Relaxed structures: Fm-3m Pt(100) on P4/nmm PaAs2(001)

2 cells of Pt(100) on 1 of PaAs2(001), with [010] along [100]; the film is strained by +1.6% and +1.6% in the plane and −2.6% along its normal. The learned potential PET-MAD placed the film on the substrate, for up to three pairs of terminations. DFT then relaxed up to 6 Å on each side of the interface, with the rest of the substrate held and the rest of the film rigid, and the same atoms of each slab alone.

The interface (As8Pa4Pt12), relaxed in r2SCAN+rVV10:
24
Lattice="3.9977 0 0 0 3.9977 0 0 0 38.4" pbc="T T F"
As 1.992 0.003 6.521
Pa 3.994 2.005 7.273
As 1.99 1.989 9.511
As 0.004 3.993 9.51
Pa 1.999 0 11.782
As 0 1.999 12.455
As 1.999 0 14.714
Pa 0 1.999 15.387
As 1.996 1.998 17.639
As 0 3.996 17.64
Pa 2 3.996 19.925
As 0 1.997 20.524
Pt 2 1.997 22.287
Pt 0.001 3.996 22.287
Pt 0.001 1.997 24.276
Pt 2 3.996 24.313
Pt 2 1.997 26.203
Pt 0.001 3.996 26.203
Pt 0.001 1.997 28.073
Pt 2 3.996 28.073
Pt 2.002 1.997 29.983
Pt 0.003 3.995 29.983
Pt 0.003 1.998 31.845
Pt 2.002 3.996 31.845

The strained slab of Fm-3m Pt(100) alone (Pt12), relaxed in r2SCAN+rVV10:
12
Lattice="3.9977 0 0 0 3.9977 0 0 0 23.04" pbc="T T F"
Pt 0.009 0.001 6.853
Pt 2.008 2 6.853
Pt 2.008 0.001 8.692
Pt 0.009 2 8.692
Pt 0.009 0.001 10.575
Pt 2.007 2 10.575
Pt 2.007 0.001 12.474
Pt 0.009 2 12.474
Pt 0.01 0 14.384
Pt 2.009 1.999 14.384
Pt 2.009 0.001 16.246
Pt 0.01 2 16.246
